Na2ScCl5 (P4/mmm)

This crystal was derived from Cs2ScCl5 (P4/mmm; itself a constructed crystal) by replacing Cs by Na.

Structure relaxed by r2SCAN in our DFT code. Also run on that structure: the hybrid HSE06 (our DFT code). Relaxed separately: PBEsol (our DFT code) and r2SCAN+D3(BJ)-ATM+SOC (our DFT code).

Computing times, on virtual CPUs of a shared AMD EPYC server
Method | k-points | One run
r2SCAN (our DFT code) | 4×4×6 | 27 s on 1 CPU
PBEsol (our DFT code) | 4×4×6 | 19 s on 1 CPU
r2SCAN+D3(BJ)-ATM+SOC (our DFT code) | 4×4×6 | 52 s on 1 CPU
SCAN+rVV10 (VASP) | 4×4×6 | not given
HSE06 (our DFT code) | 2×2×4 | 28 s on 1 CPU
N12-SX (VASP) | 2×2×4 | not given
HSE06+BSE (VASP) | 5×5×7 | not given
One run is the wall time to compute the 8-atom cell from scratch, at fixed geometry with those k-points, plus any analysis of its bands, orbitals and charges, which differs between methods. The time of a method with +BSE in its name includes its semilocal bands and screening, but not the run whose gap it borrows.

A machine-learned potential finds that this structure, once disturbed, distorts and gains at least 127 meV per atom.

Property | r2SCAN | HSE06 | PBEsol | r2SCAN+D3(BJ)-ATM+SOC
Band gap (eV) | 3.60 | 4.67 | 3.13 | 3.56
Formation energy (eV/atom) | −2.100 | n/a | −1.879 | −2.136
Volume per atom (Å³) | 29.43 | n/a | 28.57 | 28.78
Mean electronic permittivity | 2.54 | n/a | 2.76 | n/a
Highest TO phonon at Γ (cm⁻¹) | 384 | n/a | 383 | n/a

In r2SCAN the gap is indirect; the valence edge is mainly Cl p; the conduction edge is mainly Sc d. Excitons were added by the Bethe-Salpeter equation (HSE06+BSE, in VASP), on PBEsol bands moved rigidly to the gap of HSE06. In tests, such excitons' binding energies lay up to 35% above those of published calculations. The ions are held still. In a polar crystal their screening weakens the real binding, at times severalfold if it is well under 1 eV. The equation's k-mesh and limited bands can put its refractive index 5% off, or 10% near the absorption edge. HSE06's gap is often 1 to 3 eV too narrow in a wide-gap crystal, and about 1 eV in a thin film, which puts the excitons too low by as much, and an index up to 15% too high. In HSE06+BSE, the lowest direct exciton's binding energy is 1.54 eV, the lowest bright exciton's energy is 3.48 eV and the mean refractive index at 589 nm is 1.81. The binding energy counts from the smallest direct gap, and that exciton is dark or weak.

At 0 K, r2SCAN finds it unstable, with imaginary vibration at the zone centre (down to 104i cm⁻¹).

data_Na2ScCl5
_symmetry_space_group_name_H-M 'P4/mmm'
_symmetry_Int_Tables_number 123
_cell_length_a 6.977
_cell_length_b 6.977
_cell_length_c 4.836
_cell_angle_alpha 90
_cell_angle_beta 90
_cell_angle_gamma 90
loop_
_atom_site_label
_atom_site_fract_x
_atom_site_fract_y
_atom_site_fract_z
Cl1 0 0 0.5
Cl2 0.2491 0.2491 0
Sc1 0 0 0
Na1 0 0.5 0.5

Sc has 6 Cl at 2.42 to 2.46 Å.